Relaxed point defects in GaAlSbAs (R3m)

Each is one defect in a periodic cell, named by the atoms that it adds and removes. Nearby atoms may have rearranged, and its site needn't be the most stable one. Unless it was free, the lattice is the bulk crystal's, which may come from another functional.

One As vacancy (Al12As11Ga12Sb12, charge -3), loosely relaxed in r2SCAN+rVV10:
47
Lattice="-8.3557 2.4121 -6.8295 -2.0889 -8.4422 -6.8295 -10.4446 1.206 6.8295" pbc="T T T"
Al -10.431 -3.678 -10.397
Sb -12.494 -4.844 -9.265
Sb -8.383 -4.841 -9.234
Ga -16.769 -4.787 -6.966
Ga -14.587 -1.185 -6.787
Ga -10.447 -1.217 -6.781
Ga -12.338 -4.98 -6.484
Ga -8.518 -4.916 -6.405
As -14.698 -6.007 -6.127
As -16.72 -2.417 -6.055
As -12.538 -2.421 -6.057
As -10.405 1.228 -6.087
As -6.188 -6.031 -6.01
As -8.316 -2.342 -6.005
Al -10.43 -6.022 -4.93
Al -14.637 -6.066 -3.663
Al -12.459 -2.415 -3.605
Al -4.202 -2.426 -3.6
Al -10.384 1.244 -3.589
Al -6.314 1.248 -3.57
Al -14.587 1.27 -3.608
Al -6.233 -6.11 -3.54
Al -16.772 -2.447 -3.55
Al -8.404 -2.344 -3.534
Sb -8.583 -7.075 -2.869
Sb -10.416 -3.893 -2.862
Sb -14.605 -3.625 -2.656
Sb -16.71 0.02 -2.657
Sb -6.295 -3.639 -2.616
Sb -2.094 -3.633 -2.621
Sb -12.512 0.012 -2.637
Sb -4.195 0.005 -2.623
Sb -8.356 0.048 -2.44
Ga -10.442 -3.683 -0.13
Ga -14.588 -3.655 0.008
Ga -16.725 0.046 0.007
Ga -12.54 -0.001 0.014
Ga -4.187 0.001 0.048
Ga -8.396 0.258 0.341
As -10.466 -1.277 0.702
As -12.484 -4.865 0.76
As -14.635 -1.213 0.76
As -6.278 -1.202 0.77
As -16.722 2.471 0.757
Al -10.484 -1.197 3.165
Sb -10.273 1.308 3.918
Ga -10.429 1.214 6.656

One As vacancy (Al12As11Ga12Sb12, charge +1), loosely relaxed in r2SCAN+rVV10:
47
Lattice="-8.3557 2.4121 -6.8295 -2.0889 -8.4422 -6.8295 -10.4446 1.206 6.8295" pbc="T T T"
Al -10.434 -3.6 -10.4
Sb -12.493 -4.805 -9.266
Sb -8.427 -4.835 -9.254
Ga -16.801 -4.795 -6.965
Ga -14.609 -1.295 -6.809
Ga -10.437 -1.184 -6.782
Ga -6.256 -1.208 -6.82
Ga -12.477 -4.859 -6.566
Ga -8.482 -4.882 -6.516
As -14.693 -6.02 -6.102
As -10.392 1.246 -6.088
As -6.248 -6.038 -6.007
As -16.739 -2.458 -6.044
As -12.514 -2.397 -6.014
As -8.347 -2.386 -6.012
Al -10.432 -5.703 -4.475
Al -6.248 -6.067 -3.553
Al -14.612 -6.032 -3.645
Al -16.782 -2.46 -3.55
Al -8.362 -2.367 -3.554
Al -4.17 -2.428 -3.604
Al -12.54 -2.349 -3.575
Al -14.648 1.246 -3.589
Al -10.42 1.305 -3.614
Al -6.188 1.281 -3.602
Sb -8.572 -7.103 -2.863
Sb -10.461 -3.665 -2.72
Sb -12.519 0.075 -2.652
Sb -14.637 -3.615 -2.644
Sb -6.277 -3.637 -2.609
Sb -2.06 -3.571 -2.607
Sb -16.718 -0.027 -2.63
Sb -4.151 -0.018 -2.617
Sb -8.321 0.09 -2.642
Ga -12.481 -7.204 -0.106
Ga -8.329 -0.573 -0.142
Ga -10.47 -3.745 -0.042
Ga -14.624 -3.609 -0.012
Ga -12.542 0.028 -0.023
Ga -4.148 0.013 0.017
As -10.505 -1.311 0.728
As -12.558 -4.848 0.78
As -6.192 -1.307 0.79
As -14.616 -1.205 0.765
As -16.718 2.413 0.754
Al -10.405 -1.161 3.2
Sb -10.259 1.341 3.965

One As vacancy (Al12As11Ga12Sb12, charge -1), relaxed in r2SCAN+rVV10:
47
Lattice="-8.3557 2.4121 -6.8295 -2.0889 -8.4422 -6.8295 -10.4446 1.206 6.8295" pbc="T T T"
Al -10.445 -3.601 -10.391
Sb -8.419 -4.861 -9.299
Sb -12.535 -4.788 -9.272
Ga -16.792 -4.808 -6.961
Ga -4.176 -4.841 -6.814
Ga -14.615 -1.201 -6.787
Ga -10.46 -1.196 -6.759
Ga -6.279 -1.197 -6.815
Ga -8.462 -4.884 -6.559
Ga -12.387 -4.895 -6.522
As -14.691 -6 -6.117
As -16.743 -2.434 -6.078
As -6.242 -6.044 -6.015
As -12.56 -2.389 -6.038
As -8.356 -2.382 -6.017
As -10.409 1.231 -6.042
Al -10.41 -6.003 -5.189
Al -14.555 -5.999 -3.664
Al -6.301 -6.101 -3.552
Al -16.787 -2.452 -3.586
Al -12.47 -2.372 -3.585
Al -8.434 -2.409 -3.555
Al -4.187 -2.417 -3.607
Al -14.553 1.248 -3.586
Al -6.254 1.197 -3.563
Al -10.32 1.28 -3.549
Sb -8.705 -7.107 -2.869
Sb -10.512 -3.983 -2.867
Sb -14.628 -3.591 -2.639
Sb -6.318 -3.648 -2.609
Sb -2.065 -3.559 -2.597
Sb -16.688 -0.013 -2.64
Sb -12.464 0.041 -2.607
Sb -4.116 -0.007 -2.599
Sb -8.326 -0.02 -2.446
Ga -12.511 -7.224 -0.05
Ga -10.47 -3.699 -0.125
Ga -12.512 0.012 0.039
Ga -4.18 -0.013 0.068
Ga -8.347 0.162 0.303
As -10.451 -1.28 0.712
As -12.534 -4.841 0.779
As -14.634 -1.213 0.762
As -6.262 -1.239 0.79
As -16.725 2.417 0.777
Al -10.384 -1.161 3.166
Sb -10.194 1.352 4.032

One As vacancy (Al12As11Ga12Sb12, charge -2, atomic moments summing to 0.5 μB), relaxed in r2SCAN+rVV10:
47
Lattice="-8.3557 2.4121 -6.8295 -2.0889 -8.4422 -6.8295 -10.4446 1.206 6.8295" pbc="T T T"
Al -10.44 -3.635 -10.392
Sb -8.4 -4.852 -9.273
Sb -12.52 -4.81 -9.275
Ga -16.784 -4.794 -6.965
Ga -4.156 -4.848 -6.814
Ga -14.6 -1.194 -6.786
Ga -10.452 -1.208 -6.77
Ga -6.277 -1.179 -6.814
Ga -12.378 -4.929 -6.513
Ga -8.465 -4.89 -6.499
As -14.697 -5.999 -6.118
As -16.729 -2.423 -6.065
As -10.409 1.228 -6.059
As -6.208 -6.035 -6.01
As -12.547 -2.402 -6.042
As -8.332 -2.362 -6.009
Al -10.401 -6.006 -5.133
Al -14.598 -6.023 -3.659
Al -16.78 -2.449 -3.568
Al -12.462 -2.391 -3.588
Al -4.198 -2.421 -3.6
Al -6.282 1.217 -3.567
Al -14.567 1.258 -3.592
Al -10.352 1.262 -3.564
Al -6.284 -6.107 -3.542
Al -8.431 -2.389 -3.541
Sb -8.665 -7.09 -2.875
Sb -10.473 -3.958 -2.87
Sb -14.617 -3.601 -2.643
Sb -6.309 -3.643 -2.611
Sb -2.078 -3.59 -2.608
Sb -16.692 0.002 -2.643
Sb -12.485 0.029 -2.614
Sb -4.151 -0.002 -2.606
Sb -8.338 0.006 -2.448
Ga -10.455 -3.694 -0.13
Ga -12.523 0.007 0.033
Ga -4.185 -0.006 0.061
Ga -8.371 0.191 0.314
As -10.457 -1.282 0.712
As -12.508 -4.85 0.772
As -14.63 -1.211 0.766
As -6.268 -1.223 0.785
As -16.724 2.444 0.767
Al -10.426 -1.182 3.171
Sb -10.241 1.329 3.991
Ga -10.432 1.216 6.722

One Sb vacancy (Al12As12Ga12Sb11, charge +3), relaxed in r2SCAN+rVV10:
47
Lattice="-8.3557 2.4121 -6.8295 -2.0889 -8.4422 -6.8295 -10.4446 1.206 6.8295" pbc="T T T"
Al -10.743 -3.421 -10.616
Sb -12.454 -4.909 -9.428
Ga -16.66 -4.853 -6.864
Ga -12.532 -4.786 -6.79
Ga -4.191 -4.78 -6.817
Ga -10.502 -1.226 -6.797
Ga -6.238 -1.232 -6.817
Ga -8.344 -4.821 -6.334
As -16.747 -2.429 -6.162
As -6.227 -6.06 -6.064
As -14.592 -6.034 -6.096
As -10.449 -6.035 -6.062
As -12.571 -2.404 -6.063
As -8.36 -2.367 -6.069
As -10.453 1.198 -6.102
Al -16.456 -2.257 -3.792
Al -6.248 0.851 -3.782
Al -14.583 -6.06 -3.666
Al -10.503 1.168 -3.674
Al -6.206 -6.06 -3.59
Al -10.389 -6.002 -3.588
Al -12.593 -2.42 -3.616
Al -8.359 -2.359 -3.594
Al -4.196 -2.414 -3.604
Al -14.662 1.166 -3.615
Sb -8.321 -7.269 -2.655
Sb -10.467 -3.578 -2.656
Sb -6.287 -3.629 -2.659
Sb -14.688 -3.686 -2.616
Sb -2.053 -3.589 -2.602
Sb -16.807 -0.012 -2.617
Sb -12.57 -0.016 -2.637
Sb -4.132 0.028 -2.6
Sb -8.388 0.094 -2.603
Ga -10.447 -3.556 -0.038
Ga -6.277 -3.62 -0.039
Ga -12.523 0.009 -0.018
Ga -8.325 -0.019 0.035
Ga -4.219 -0.042 0.034
Ga -0.034 -0.017 -0.02
As -12.506 -4.824 0.679
As -10.436 -1.176 0.733
As -16.701 2.442 0.684
As -14.596 -1.186 0.775
As -6.279 -1.237 0.767
Al -10.462 -1.156 3.163
Sb -10.406 1.229 4.184

One Sb vacancy (Al12As12Ga12Sb11, charge -3), loosely relaxed in r2SCAN+rVV10:
47
Lattice="-8.3557 2.4121 -6.8295 -2.0889 -8.4422 -6.8295 -10.4446 1.206 6.8295" pbc="T T T"
Al -8.093 -6.732 -10.373
Al -9.878 -3.636 -10.378
Sb -12.247 -4.752 -9.488
Ga -8.295 -4.793 -7.475
Ga -12.49 -4.851 -6.828
Ga -20.818 -4.781 -6.805
Ga -16.739 -4.805 -6.842
Ga -14.733 -1.267 -6.776
Ga -10.415 -1.186 -6.825
As -14.613 -6.02 -6.055
As -10.34 -5.967 -6.119
As -6.274 -6.022 -6.086
As -12.56 -2.406 -6.067
As -8.352 -2.423 -6.087
As -10.411 1.228 -6.061
As -16.823 -2.474 -5.889
Al -10.282 -5.934 -3.652
Al -6.119 -6.11 -3.646
Al -14.573 -6.019 -3.57
Al -4.254 -2.455 -3.605
Al -12.729 -2.443 -3.606
Al -8.346 -2.244 -3.647
Al -14.748 1.052 -3.609
Al -10.377 1.245 -3.596
Al -17.769 -3.02 -3.358
Sb -8.273 -7.345 -2.667
Sb -14.98 -3.564 -2.699
Sb -2.111 -3.598 -2.656
Sb -10.493 -3.488 -2.668
Sb -16.843 -0.335 -2.698
Sb -4.175 -0.027 -2.658
Sb -8.152 0.212 -2.655
Sb -6.376 -3.685 -2.626
Sb -12.529 0.005 -2.635
Ga -14.632 -3.674 -0.058
Ga -16.767 0.022 -0.055
Ga -10.444 -3.648 -0.011
Ga -12.552 -0.007 0.038
Ga -4.148 0.018 0.002
Ga -8.361 0.056 0.006
As -12.529 -4.782 0.806
As -14.655 -1.224 0.756
As -10.435 -1.198 0.772
As -6.276 -1.229 0.761
As -16.673 2.399 0.806
Al -10.409 -1.166 3.258
Sb -10.313 1.282 4.189

One Sb vacancy (Al12As12Ga12Sb11, charge +1), loosely relaxed in r2SCAN+rVV10:
47
Lattice="-8.3557 2.4121 -6.8295 -2.0889 -8.4422 -6.8295 -10.4446 1.206 6.8295" pbc="T T T"
Al -8.338 -6.703 -10.441
Al -9.953 -3.871 -10.442
Sb -12.294 -4.855 -9.502
Ga -16.705 -4.818 -6.88
Ga -10.493 -1.209 -6.897
Ga -12.538 -4.818 -6.847
Ga -14.668 -1.231 -6.812
Ga -6.245 -1.197 -6.802
Ga -8.328 -4.811 -6.413
As -6.222 -6.073 -6.076
As -14.614 -6.018 -6.08
As -10.435 -6.026 -6.065
As -16.762 -2.44 -6.051
As -12.567 -2.414 -6.089
As -8.371 -2.356 -6.079
As -10.436 1.21 -6.144
Al -10.48 1.19 -3.681
Al -6.134 -6.077 -3.597
Al -14.612 -6.04 -3.612
Al -10.321 -5.958 -3.581
Al -17.225 -2.699 -3.596
Al -12.691 -2.418 -3.64
Al -4.213 -2.433 -3.59
Al -8.335 -2.277 -3.6
Al -14.71 1.077 -3.642
Sb -8.278 -7.334 -2.684
Sb -2.064 -3.749 -2.707
Sb -10.494 -3.501 -2.681
Sb -4.28 0.085 -2.705
Sb -8.272 0.217 -2.673
Sb -6.333 -3.653 -2.631
Sb -14.856 -3.616 -2.638
Sb -16.829 -0.192 -2.633
Sb -12.561 -0.01 -2.635
Ga -12.51 -7.219 -0.055
Ga -4.203 -0.041 -0.066
Ga -14.603 -3.603 0.024
Ga -10.435 -3.612 -0.05
Ga -12.522 0.009 0.011
Ga -8.356 -0.008 -0.019
As -6.285 -1.231 0.739
As -12.465 -4.844 0.762
As -14.607 -1.198 0.786
As -10.434 -1.201 0.75
As -16.699 2.482 0.761
Al -10.452 -1.184 3.218
Sb -10.379 1.249 4.148

One Sb vacancy (Al12As12Ga12Sb11, charge -1), loosely relaxed in r2SCAN+rVV10:
47
Lattice="-8.3557 2.4121 -6.8295 -2.0889 -8.4422 -6.8295 -10.4446 1.206 6.8295" pbc="T T T"
Al -8.067 -6.715 -10.508
Al -9.85 -3.853 -9.89
Sb -12.413 -4.727 -9.51
Ga -8.69 -4.555 -7.305
Ga -16.732 -4.852 -6.926
Ga -6.303 -1.258 -6.881
Ga -20.821 -4.776 -6.785
Ga -12.601 -4.826 -6.849
Ga -14.662 -1.245 -6.824
Ga -10.466 -1.102 -6.84
Ga -4.147 -4.914 -6.721
As -6.428 -5.935 -6.245
As -14.654 -6.038 -6.062
As -10.475 -5.962 -6.102
As -12.548 -2.393 -6.078
As -10.446 1.292 -6.075
As -16.732 -2.495 -6.036
As -8.413 -2.334 -6.047
Al -6.264 -6.051 -3.767
Al -14.756 1.004 -3.66
Al -14.563 -6.091 -3.591
Al -10.316 -5.905 -3.632
Al -17.211 -3.055 -3.594
Al -4.22 -2.481 -3.607
Al -12.639 -2.417 -3.622
Al -8.334 -2.198 -3.583
Al -10.429 1.276 -3.615
Sb -8.319 -7.379 -2.742
Sb -6.366 -3.672 -2.656
Sb -16.842 -0.407 -2.709
Sb -4.194 -0.022 -2.681
Sb -8.162 0.317 -2.693
Sb -14.734 -3.671 -2.587
Sb -2.069 -3.655 -2.65
Sb -10.461 -3.482 -2.609
Sb -12.542 0.013 -2.637
Ga -12.544 -0.02 0.024
Ga -8.365 0.064 -0.041
Ga -4.201 0.053 -0.033
Ga -10.439 -3.635 0.061
As -6.296 -1.224 0.721
As -16.67 2.371 0.72
As -14.629 -1.248 0.768
As -10.42 -1.183 0.773
As -12.379 -4.881 1.068
Al -10.391 -1.194 3.258
Sb -10.314 1.256 4.206

One Sb vacancy (Al12As12Ga12Sb11, charge -2, atomic moments summing to 0.4 μB), loosely relaxed in r2SCAN+rVV10:
47
Lattice="-8.3557 2.4121 -6.8295 -2.0889 -8.4422 -6.8295 -10.4446 1.206 6.8295" pbc="T T T"
Al -8.068 -6.719 -10.454
Al -9.754 -3.798 -10.052
Sb -12.31 -4.734 -9.5
Ga -8.584 -4.637 -7.399
Ga -16.742 -4.843 -6.894
Ga -6.308 -1.236 -6.874
Ga -4.158 -4.912 -6.802
Ga -20.831 -4.767 -6.786
Ga -12.563 -4.847 -6.843
Ga -14.686 -1.253 -6.807
Ga -10.438 -1.13 -6.826
As -6.368 -5.966 -6.186
As -14.648 -6.033 -6.06
As -10.438 -5.968 -6.089
As -12.553 -2.402 -6.08
As -8.388 -2.371 -6.054
As -10.436 1.269 -6.059
As -16.776 -2.486 -6
Al -6.18 -6.077 -3.724
Al -14.571 -6.059 -3.583
Al -10.309 -5.921 -3.628
Al -17.435 -3.005 -3.561
Al -4.223 -2.484 -3.6
Al -12.683 -2.426 -3.625
Al -8.337 -2.211 -3.605
Al -14.744 1.031 -3.641
Al -10.402 1.265 -3.599
Sb -8.29 -7.36 -2.714
Sb -14.856 -3.617 -2.653
Sb -16.837 -0.359 -2.704
Sb -4.183 -0.033 -2.669
Sb -8.151 0.276 -2.669
Sb -6.369 -3.68 -2.644
Sb -2.077 -3.656 -2.646
Sb -10.481 -3.48 -2.638
Sb -12.532 0.008 -2.635
Ga -10.465 -3.644 0.022
Ga -12.554 -0.019 0.033
Ga -4.18 0.042 -0.013
Ga -8.377 0.064 -0.012
As -6.293 -1.225 0.735
As -14.639 -1.248 0.767
As -10.434 -1.196 0.775
As -16.681 2.383 0.751
As -12.456 -4.832 0.975
Al -10.407 -1.179 3.261
Sb -10.323 1.267 4.212

One Ga vacancy (Al12As12Ga11Sb12, charge -3), relaxed in r2SCAN+rVV10:
47
Lattice="-8.3557 2.4121 -6.8295 -2.0889 -8.4422 -6.8295 -10.4446 1.206 6.8295" pbc="T T T"
Al -10.423 -3.575 -10.553
Sb -12.497 -4.838 -9.513
Sb -8.366 -4.833 -9.488
Ga -12.526 -4.854 -6.86
Ga -16.752 -4.896 -6.779
Ga -8.305 -4.796 -6.835
Ga -14.647 -1.222 -6.82
Ga -10.5 -1.126 -6.787
As -14.603 -6.036 -6.072
As -10.407 -6.011 -6.075
As -6.222 -6.048 -6.093
As -16.726 -2.422 -6.077
As -12.545 -2.446 -6.078
As -8.346 -2.367 -6.095
As -10.354 1.255 -6.138
Al -10.478 1.182 -3.722
Al -6.214 1.197 -3.723
Al -14.493 -6.124 -3.604
Al -10.57 -6.108 -3.608
Al -6.267 -6.054 -3.639
Al -16.698 -2.407 -3.614
Al -12.543 -2.443 -3.614
Al -8.372 -2.409 -3.641
Al -4.154 -2.402 -3.617
Al -14.65 1.208 -3.615
Sb -6.267 -3.623 -2.652
Sb -8.346 0.03 -2.685
Sb -8.379 -7.218 -2.635
Sb -14.626 -3.669 -2.627
Sb -10.437 -3.655 -2.637
Sb -2.063 -3.616 -2.623
Sb -16.753 0.018 -2.626
Sb -12.542 -0.008 -2.635
Sb -4.158 0.017 -2.624
Ga -10.527 -3.619 0.048
Ga -4.131 -0.09 0.042
Ga -12.55 -0.012 0.015
Ga -8.374 0.018 -0.031
Ga -14.491 -3.652 0.053
Ga -16.671 0.126 0.053
As -12.481 -4.978 0.686
As -16.815 2.531 0.686
As -14.637 -1.218 0.756
As -10.438 -1.189 0.758
As -6.298 -1.202 0.751
Al -10.459 -1.054 3.226
Sb -10.438 1.206 4.499

One Al vacancy (Al11As12Ga12Sb12, charge -3), relaxed in r2SCAN+rVV10:
47
Lattice="-8.3557 2.4121 -6.8295 -2.0889 -8.4422 -6.8295 -10.4446 1.206 6.8295" pbc="T T T"
Al -10.458 -3.629 -10.486
Sb -12.553 -4.818 -9.463
Sb -8.365 -4.834 -9.47
Ga -16.668 -4.825 -6.973
Ga -12.43 -4.902 -6.795
Ga -8.451 -4.881 -6.795
Ga -4.178 -4.848 -6.839
Ga -14.607 -1.203 -6.802
Ga -10.457 -1.231 -6.814
Ga -6.282 -1.199 -6.838
As -14.605 -6.024 -6.062
As -16.701 -2.411 -6.074
As -10.449 1.202 -6.08
As -6.276 -6.027 -6.043
As -12.521 -2.443 -6.035
As -8.354 -2.425 -6.043
As -10.427 -6.025 -5.785
Al -6.281 1.193 -3.658
Al -14.534 -6.103 -3.587
Al -6.376 -6.098 -3.562
Al -12.39 -2.485 -3.551
Al -8.462 -2.481 -3.56
Al -16.699 -2.41 -3.623
Al -4.183 -2.421 -3.618
Al -10.441 1.203 -3.616
Al -14.606 1.357 -3.551
Sb -8.688 -7.015 -2.755
Sb -10.412 -4.026 -2.754
Sb -14.601 -3.634 -2.661
Sb -16.709 0.019 -2.661
Sb -12.547 -0.015 -2.657
Sb -6.27 -3.628 -2.635
Sb -2.072 -3.624 -2.646
Sb -8.356 -0.028 -2.632
Sb -4.174 0.01 -2.648
Ga -10.422 -3.589 -0.144
Ga -12.502 0.014 -0.006
Ga -4.205 -0.002 0.013
Ga -8.369 0.122 0.035
As -12.509 -4.827 0.726
As -14.611 -1.205 0.75
As -16.702 2.43 0.724
As -10.427 -1.201 0.766
As -6.283 -1.187 0.794
Al -10.458 -1.098 3.241
Sb -10.177 1.358 4.068
Ga -10.467 1.191 6.679

One Al vacancy (Al11As12Ga12Sb12, charge -2, atomic moments summing to 0.5 μB), relaxed in r2SCAN+rVV10:
47
Lattice="-8.3557 2.4121 -6.8295 -2.0889 -8.4422 -6.8295 -10.4446 1.206 6.8295" pbc="T T T"
Al -10.465 -3.583 -10.463
Sb -8.398 -4.853 -9.478
Sb -12.59 -4.78 -9.476
Ga -16.686 -4.832 -6.962
Ga -12.432 -4.886 -6.821
Ga -8.455 -4.884 -6.818
Ga -4.192 -4.845 -6.831
Ga -14.61 -1.206 -6.797
Ga -10.455 -1.221 -6.809
Ga -6.289 -1.212 -6.83
As -14.6 -6.012 -6.087
As -6.297 -6.033 -6.056
As -16.707 -2.415 -6.081
As -8.37 -2.442 -6.056
As -10.427 1.21 -6.077
As -12.524 -2.434 -6.042
As -10.437 -6.031 -5.838
Al -6.431 -6.097 -3.584
Al -14.506 -6.02 -3.625
Al -8.487 -2.533 -3.585
Al -16.734 -2.427 -3.633
Al -12.405 -2.447 -3.56
Al -4.185 -2.421 -3.628
Al -10.386 1.233 -3.611
Al -6.244 1.163 -3.634
Al -14.581 1.325 -3.561
Sb -8.759 -7.063 -2.744
Sb -10.491 -4.065 -2.742
Sb -14.614 -3.592 -2.652
Sb -16.681 -0.009 -2.65
Sb -12.501 0.012 -2.654
Sb -6.294 -3.642 -2.632
Sb -2.048 -3.562 -2.639
Sb -8.341 -0.083 -2.645
Sb -4.107 0.001 -2.638
Ga -10.434 -3.599 -0.13
Ga -12.518 -7.23 -0.043
Ga -12.5 0.017 -0.003
Ga -4.189 -0.007 0.021
Ga -8.353 0.11 0.009
As -14.615 -1.205 0.746
As -10.415 -1.199 0.742
As -12.523 -4.806 0.752
As -6.273 -1.195 0.786
As -16.689 2.407 0.751
Al -10.373 -1.109 3.205
Sb -10.191 1.355 4.146

One interstitial As atom (Al12As13Ga12Sb12, charge +1), relaxed in r2SCAN+rVV10:
49
Lattice="-8.3557 2.4121 -6.8295 -2.0889 -8.4422 -6.8295 -10.4446 1.206 6.8295" pbc="T T T"
Al -10.545 -3.596 -10.426
Sb -8.459 -4.835 -9.472
Sb -12.587 -4.866 -9.448
As -8.928 -6.225 -7.208
Ga -16.789 -4.766 -6.871
Ga -12.802 -4.786 -6.852
Ga -14.629 -1.185 -6.755
Ga -10.51 -1.204 -6.825
Ga -7.659 -4.406 -6.48
As -14.79 -6.03 -6.068
As -10.528 1.21 -6.067
As -11.028 -6.302 -6.028
As -5.853 -5.984 -6.006
As -16.686 -2.423 -5.982
As -12.549 -2.42 -6.045
As -8.273 -2.148 -6
Al -6.333 1.199 -3.675
Al -14.686 -6.04 -3.619
Al -10.529 -6.042 -3.635
Al -6.25 -5.996 -3.589
Al -12.539 -2.411 -3.603
Al -8.351 -2.387 -3.557
Al -4.222 -2.388 -3.579
Al -14.661 1.213 -3.61
Al -10.517 1.173 -3.621
Al -16.678 -2.428 -3.499
Sb -8.391 -7.199 -2.705
Sb -14.582 -3.65 -2.597
Sb -10.445 -3.635 -2.65
Sb -6.286 -3.612 -2.566
Sb -2.143 -3.614 -2.609
Sb -16.742 0.008 -2.62
Sb -12.592 -0.008 -2.611
Sb -8.424 0.014 -2.61
Sb -4.253 0.035 -2.631
Ga -10.402 -3.736 0.005
Ga -14.334 -3.567 0.015
Ga -8.604 -0.24 0.02
Ga -12.585 0 0.021
Ga -0.092 -0.047 -0.007
Ga -16.623 0.114 -0.005
Ga -4.271 0.063 -0.002
As -16.743 2.477 0.717
As -12.425 -4.908 0.793
As -10.608 -1.387 0.789
As -14.618 -1.18 0.795
As -6.353 -1.177 0.778
Al -10.497 -1.245 3.228
Sb -10.519 1.177 4.191

One interstitial As atom (Al12As13Ga12Sb12, charge +3), relaxed in r2SCAN+rVV10:
49
Lattice="-8.3557 2.4121 -6.8295 -2.0889 -8.4422 -6.8295 -10.4446 1.206 6.8295" pbc="T T T"
Ga -10.423 -6.024 -13.59
Al -10.361 -3.581 -10.445
Sb -8.318 -4.889 -9.489
Sb -12.468 -4.797 -9.484
Ga -12.498 -4.816 -6.863
Ga -8.301 -4.84 -6.867
Ga -10.421 -1.172 -6.858
Ga -16.719 -4.852 -6.793
Ga -4.147 -4.833 -6.754
As -16.698 -2.421 -6.155
As -8.347 -2.422 -6.176
As -10.377 -6.063 -6.127
As -14.614 -6.035 -6.064
As -6.242 -6.039 -6.093
As -12.512 -2.365 -6.121
As -10.425 1.212 -6.093
As -12.485 -4.835 -3.916
Al -8.296 -2.403 -3.766
Al -10.223 -6.161 -3.66
Al -6.205 -6.034 -3.656
Al -16.766 -2.413 -3.739
Al -4.214 -2.445 -3.665
Al -12.517 -2.184 -3.653
Al -14.65 1.169 -3.67
Al -10.403 1.245 -3.655
Al -6.314 1.161 -3.67
Al -14.796 -6.131 -3.607
Sb -6.297 -3.651 -2.658
Sb -16.716 -0.03 -2.669
Sb -8.393 -0.045 -2.665
Sb -8.211 -7.316 -2.59
Sb -14.653 -3.578 -2.602
Sb -10.389 -3.603 -2.62
Sb -2.105 -3.572 -2.65
Sb -4.289 -0.073 -2.586
Sb -12.509 0.146 -2.589
Ga -10.458 -3.65 0.036
Ga -6.267 -3.596 -0.03
Ga -16.709 -0.018 -0.039
Ga -12.543 -0.01 0.036
Ga -8.328 -0.041 -0.037
Ga -4.167 -0.008 0.037
As -14.623 -1.201 0.728
As -10.433 -1.223 0.672
As -6.251 -1.209 0.74
As -16.701 2.378 0.723
As -12.51 -4.828 0.762
Al -10.443 -1.29 3.089
Sb -10.436 1.125 4.222

One interstitial As atom (Al12As13Ga12Sb12, charge -1), loosely relaxed in r2SCAN+rVV10:
49
Lattice="-8.3557 2.4121 -6.8295 -2.0889 -8.4422 -6.8295 -10.4446 1.206 6.8295" pbc="T T T"
Al -10.496 -3.598 -10.471
Sb -8.427 -4.858 -9.475
Sb -12.575 -4.81 -9.486
Ga -6.57 -1.18 -6.954
Ga -4.459 -5.047 -6.878
Ga -8.455 -4.864 -6.835
Ga -16.793 -4.831 -6.847
Ga -12.54 -4.719 -6.844
Ga -14.803 -1.309 -6.799
Ga -10.581 -1.242 -6.756
As -6.462 -6.268 -6.086
As -10.508 -6.031 -6.095
As -14.604 -5.861 -6.094
As -10.445 1.197 -6.113
As -16.883 -2.45 -6.042
As -8.55 -2.459 -6.046
As -12.646 -2.379 -6.002
As -5.257 -2.923 -5.899
Al -4.098 -2.457 -3.712
Al -10.432 1.232 -3.68
Al -6.282 1.175 -3.658
Al -14.655 -6.014 -3.648
Al -10.508 -6.037 -3.648
Al -6.328 -6.029 -3.639
Al -8.322 -2.463 -3.602
Al -16.795 -2.425 -3.604
Al -12.559 -2.41 -3.557
Al -14.649 1.217 -3.635
Sb -8.413 -7.228 -2.65
Sb -4.193 -0.055 -2.708
Sb -16.786 0.029 -2.729
Sb -8.368 -0.019 -2.675
Sb -12.521 0.05 -2.706
Sb -14.684 -3.608 -2.64
Sb -10.457 -3.631 -2.641
Sb -6.227 -3.634 -2.57
Sb -2.103 -3.646 -2.534
Ga -4.236 -0.168 -0.055
Ga -12.249 0.308 -0.129
Ga -10.576 -3.568 -0.013
Ga -8.231 0.005 -0.035
Ga -0.037 0.004 -0.021
As -12.66 -4.826 0.728
As -6.277 -1.305 0.75
As -10.273 -1.145 0.673
As -16.754 2.38 0.723
As -13.258 -1.485 0.969
Al -10.545 -1.202 3.113
Sb -10.492 1.191 4.16

One interstitial As atom (Al12As13Ga12Sb12, charge -3), loosely relaxed in r2SCAN+rVV10:
49
Lattice="-8.3557 2.4121 -6.8295 -2.0889 -8.4422 -6.8295 -10.4446 1.206 6.8295" pbc="T T T"
Al -10.457 -3.601 -10.475
Sb -12.601 -4.746 -9.518
Sb -8.418 -4.863 -9.436
Ga -10.674 -1.181 -6.917
Ga -16.765 -4.887 -6.833
Ga -8.447 -4.872 -6.792
Ga -12.524 -4.71 -6.845
Ga -4.344 -4.648 -6.734
Ga -6.21 -1.446 -6.743
Ga -14.843 -1.334 -6.487
As -6.388 -6.315 -6.176
As -8.682 -2.37 -6.18
As -10.439 1.208 -6.151
As -10.514 -6.074 -6.076
As -14.554 -5.9 -6.076
As -12.618 -2.373 -5.95
As -16.914 -2.535 -5.93
As -6.081 -3.496 -5.205
Al -4.263 -2.455 -3.92
Al -6.277 -5.744 -3.72
Al -8.114 -2.568 -3.731
Al -10.34 1.266 -3.71
Al -14.639 -6.01 -3.615
Al -10.467 -6.045 -3.625
Al -6.258 1.182 -3.649
Al -16.762 -2.448 -3.516
Al -12.462 -2.413 -3.521
Al -14.586 1.263 -3.523
Sb -2.192 -3.564 -2.741
Sb -8.322 -0.103 -2.695
Sb -4.18 -0.109 -2.735
Sb -12.403 0.073 -2.711
Sb -8.295 -7.138 -2.649
Sb -14.619 -3.601 -2.572
Sb -10.324 -3.62 -2.647
Sb -16.694 -0.013 -2.578
Sb -6.184 -3.568 -2.164
Ga -4.267 -0.199 -0.079
Ga -12.141 0.218 -0.096
Ga -10.519 -3.642 -0.002
Ga -8.251 -0.054 -0.022
As -14.114 -0.91 0.51
As -12.64 -4.785 0.73
As -16.728 2.293 0.727
As -10.292 -1.219 0.754
As -6.272 -1.294 0.876
Al -10.437 -1.237 3.214
Sb -10.454 1.196 4.182
Ga -10.445 1.201 6.824
